Relaxed structures: RbCd2AsSe

In RbCd2AsSe, every Cd atom was replaced by Mg, Ca, Zn or Hg. Each began in the structure of RbCd2AsSe, and the atoms and the lattice relaxed within its symmetry.

RbCd2AsSe (I-4m2), unstable to distortion according to a learned potential, relaxed in r2SCAN (our DFT code):
{"group": "I-4m2", "cell": {"a": 4.721, "c": 15.157}, "sites": [["As", "2b", 0, 0, 0.5], ["Cd", "4f", 0, 0.5, 0.0786], ["Rb", "2d", 0, 0.5, 0.75], ["Se", "2c", 0, 0.5, 0.25]]}

RbCd2AsSe (I-4m2), unstable to distortion according to a learned potential, relaxed in BLYP (VASP):
{"group": "I-4m2", "cell": {"a": 4.879, "c": 15.812}, "sites": [["As", "2b", 0, 0, 0.5], ["Cd", "4f", 0, 0.5, 0.0796], ["Rb", "2d", 0, 0.5, 0.75], ["Se", "2c", 0, 0.5, 0.25]]}

RbCd2AsSe (I-4m2), unstable to distortion according to a learned potential, relaxed in r2SCAN+D3(BJ) (VASP):
{"group": "I-4m2", "cell": {"a": 4.693, "c": 15.11}, "sites": [["As", "2b", 0, 0, 0.5], ["Cd", "4f", 0, 0.5, 0.0786], ["Rb", "2d", 0, 0.5, 0.75], ["Se", "2c", 0, 0.5, 0.25]]}

RbCd2AsSe (I-4m2), unstable to distortion according to a learned potential, relaxed in PBEsol (SIESTA):
{"group": "I-4m2", "cell": {"a": 4.637, "c": 15.114}, "sites": [["As", "2b", 0, 0, 0.5], ["Cd", "4f", 0, 0.5, 0.0792], ["Rb", "2d", 0, 0.5, 0.75], ["Se", "2c", 0, 0.5, 0.25]]}

RbMg2AsSe (I-4m2), relaxed in r2SCAN (our DFT code):
{"group": "I-4m2", "cell": {"a": 4.695, "c": 14.556}, "sites": [["As", "2b", 0, 0, 0.5], ["Mg", "4f", 0, 0.5, 0.0797], ["Rb", "2d", 0, 0.5, 0.75], ["Se", "2c", 0, 0.5, 0.25]]}

RbMg2AsSe (I-4m2), relaxed in PBE (our DFT code):
{"group": "I-4m2", "cell": {"a": 4.728, "c": 14.738}, "sites": [["As", "2b", 0, 0, 0.5], ["Mg", "4f", 0, 0.5, 0.0801], ["Rb", "2d", 0, 0.5, 0.75], ["Se", "2c", 0, 0.5, 0.25]]}

RbMg2AsSe (I-4m2), relaxed in BLYP (VASP):
{"group": "I-4m2", "cell": {"a": 4.791, "c": 14.938}, "sites": [["As", "2b", 0, 0, 0.5], ["Mg", "4f", 0, 0.5, 0.0807], ["Rb", "2d", 0, 0.5, 0.75], ["Se", "2c", 0, 0.5, 0.25]]}

RbMg2AsSe (I-4m2), relaxed in r2SCAN+D3(BJ) (VASP):
{"group": "I-4m2", "cell": {"a": 4.664, "c": 14.449}, "sites": [["As", "2b", 0, 0, 0.5], ["Mg", "4f", 0, 0.5, 0.0794], ["Rb", "2d", 0, 0.5, 0.75], ["Se", "2c", 0, 0.5, 0.25]]}

RbMg2AsSe (I-4m2), relaxed in PBEsol (SIESTA):
{"group": "I-4m2", "cell": {"a": 4.662, "c": 14.771}, "sites": [["As", "2b", 0, 0, 0.5], ["Mg", "4f", 0, 0.5, 0.0804], ["Rb", "2d", 0, 0.5, 0.75], ["Se", "2c", 0, 0.5, 0.25]]}

RbCa2AsSe (I-4m2), relaxed in PBE (our DFT code):
{"group": "I-4m2", "cell": {"a": 5.001, "c": 16.45}, "sites": [["As", "2b", 0, 0, 0.5], ["Ca", "4f", 0, 0.5, 0.0823], ["Rb", "2d", 0, 0.5, 0.75], ["Se", "2c", 0, 0.5, 0.25]]}

RbCa2AsSe (I-4m2), relaxed in BLYP (VASP):
{"group": "I-4m2", "cell": {"a": 5.083, "c": 16.606}, "sites": [["As", "2b", 0, 0, 0.5], ["Ca", "4f", 0, 0.5, 0.0818], ["Rb", "2d", 0, 0.5, 0.75], ["Se", "2c", 0, 0.5, 0.25]]}

RbCa2AsSe (I-4m2), relaxed in r2SCAN+D3(BJ) (VASP):
{"group": "I-4m2", "cell": {"a": 4.941, "c": 16.406}, "sites": [["As", "2b", 0, 0, 0.5], ["Ca", "4f", 0, 0.5, 0.0825], ["Rb", "2d", 0, 0.5, 0.75], ["Se", "2c", 0, 0.5, 0.25]]}

RbCa2AsSe (I-4m2), relaxed in PBEsol (SIESTA):
{"group": "I-4m2", "cell": {"a": 4.89, "c": 16.248}, "sites": [["As", "2b", 0, 0, 0.5], ["Ca", "4f", 0, 0.5, 0.0823], ["Rb", "2d", 0, 0.5, 0.75], ["Se", "2c", 0, 0.5, 0.25]]}

RbZn2AsSe (I-4m2), unstable to distortion according to a learned potential, relaxed in r2SCAN (our DFT code):
{"group": "I-4m2", "cell": {"a": 4.527, "c": 13.879}, "sites": [["As", "2b", 0, 0, 0.5], ["Rb", "2d", 0, 0.5, 0.75], ["Se", "2c", 0, 0.5, 0.25], ["Zn", "4f", 0, 0.5, 0.078]]}

RbZn2AsSe (I-4m2), unstable to distortion according to a learned potential, relaxed in PBE (our DFT code):
{"group": "I-4m2", "cell": {"a": 4.583, "c": 14.112}, "sites": [["As", "2b", 0, 0, 0.5], ["Rb", "2d", 0, 0.5, 0.75], ["Se", "2c", 0, 0.5, 0.25], ["Zn", "4f", 0, 0.5, 0.0782]]}

RbZn2AsSe (I-4m2), unstable to distortion according to a learned potential, relaxed in BLYP (VASP):
{"group": "I-4m2", "cell": {"a": 4.684, "c": 14.502}, "sites": [["As", "2b", 0, 0, 0.5], ["Rb", "2d", 0, 0.5, 0.75], ["Se", "2c", 0, 0.5, 0.25], ["Zn", "4f", 0, 0.5, 0.079]]}

RbZn2AsSe (I-4m2), unstable to distortion according to a learned potential, relaxed in r2SCAN+D3(BJ) (VASP):
{"group": "I-4m2", "cell": {"a": 4.5, "c": 13.803}, "sites": [["As", "2b", 0, 0, 0.5], ["Rb", "2d", 0, 0.5, 0.75], ["Se", "2c", 0, 0.5, 0.25], ["Zn", "4f", 0, 0.5, 0.0778]]}

RbZn2AsSe (I-4m2), unstable to distortion according to a learned potential, relaxed in PBEsol (SIESTA):
{"group": "I-4m2", "cell": {"a": 4.459, "c": 13.88}, "sites": [["As", "2b", 0, 0, 0.5], ["Rb", "2d", 0, 0.5, 0.75], ["Se", "2c", 0, 0.5, 0.25], ["Zn", "4f", 0, 0.5, 0.078]]}

RbHg2AsSe (I-4m2), unstable to distortion according to a learned potential, relaxed in r2SCAN (our DFT code) (doubtful):
{"group": "I-4m2", "cell": {"a": 4.745, "c": 15.168}, "sites": [["As", "2b", 0, 0, 0.5], ["Hg", "4f", 0, 0.5, 0.0753], ["Rb", "2d", 0, 0.5, 0.75], ["Se", "2c", 0, 0.5, 0.25]]}

RbHg2AsSe (I-4m2), unstable to distortion according to a learned potential, relaxed in PBE (our DFT code):
{"group": "I-4m2", "cell": {"a": 4.808, "c": 15.422}, "sites": [["As", "2b", 0, 0, 0.5], ["Hg", "4f", 0, 0.5, 0.076], ["Rb", "2d", 0, 0.5, 0.75], ["Se", "2c", 0, 0.5, 0.25]]}

RbHg2AsSe (I-4m2), unstable to distortion according to a learned potential, relaxed in BLYP (VASP):
{"group": "I-4m2", "cell": {"a": 4.934, "c": 15.96}, "sites": [["As", "2b", 0, 0, 0.5], ["Hg", "4f", 0, 0.5, 0.0769], ["Rb", "2d", 0, 0.5, 0.75], ["Se", "2c", 0, 0.5, 0.25]]}

RbHg2AsSe (I-4m2), unstable to distortion according to a learned potential, relaxed in r2SCAN+D3(BJ) (VASP):
{"group": "I-4m2", "cell": {"a": 4.714, "c": 15.122}, "sites": [["As", "2b", 0, 0, 0.5], ["Hg", "4f", 0, 0.5, 0.0754], ["Rb", "2d", 0, 0.5, 0.75], ["Se", "2c", 0, 0.5, 0.25]]}

RbHg2AsSe (I-4m2), unstable to distortion according to a learned potential, relaxed in PBEsol (SIESTA):
{"group": "I-4m2", "cell": {"a": 4.605, "c": 15.263}, "sites": [["As", "2b", 0, 0, 0.5], ["Hg", "4f", 0, 0.5, 0.0782], ["Rb", "2d", 0, 0.5, 0.75], ["Se", "2c", 0, 0.5, 0.25]]}

RbMg2AsSe (I-4m2), held on the lattice of RbCd2AsSe, relaxed in r2SCAN (our DFT code):
{"group": "I-4m2", "cell": {"a": 4.722, "c": 15.158}, "sites": [["As", "2b", 0, 0, 0.5], ["Mg", "4f", 0, 0.5, 0.0822], ["Rb", "2d", 0, 0.5, 0.75], ["Se", "2c", 0, 0.5, 0.25]]}

RbMg2AsSe (I-4m2), held on the lattice of RbCd2AsSe, relaxed in PBE (our DFT code):
{"group": "I-4m2", "cell": {"a": 4.772, "c": 15.378}, "sites": [["As", "2b", 0, 0, 0.5], ["Mg", "4f", 0, 0.5, 0.0825], ["Rb", "2d", 0, 0.5, 0.75], ["Se", "2c", 0, 0.5, 0.25]]}

RbMg2AsSe (I-4m2), held on the lattice of RbCd2AsSe, relaxed in BLYP (VASP):
{"group": "I-4m2", "cell": {"a": 4.88, "c": 15.811}, "sites": [["As", "2b", 0, 0, 0.5], ["Mg", "4f", 0, 0.5, 0.0835], ["Rb", "2d", 0, 0.5, 0.75], ["Se", "2c", 0, 0.5, 0.25]]}

RbMg2AsSe (I-4m2), held on the lattice of RbCd2AsSe, relaxed in r2SCAN+D3(BJ) (VASP):
{"group": "I-4m2", "cell": {"a": 4.693, "c": 15.11}, "sites": [["As", "2b", 0, 0, 0.5], ["Mg", "4f", 0, 0.5, 0.0823], ["Rb", "2d", 0, 0.5, 0.75], ["Se", "2c", 0, 0.5, 0.25]]}

RbMg2AsSe (I-4m2), held on the lattice of RbCd2AsSe, relaxed in PBEsol (SIESTA):
{"group": "I-4m2", "cell": {"a": 4.637, "c": 15.114}, "sites": [["As", "2b", 0, 0, 0.5], ["Mg", "4f", 0, 0.5, 0.0821], ["Rb", "2d", 0, 0.5, 0.75], ["Se", "2c", 0, 0.5, 0.25]]}
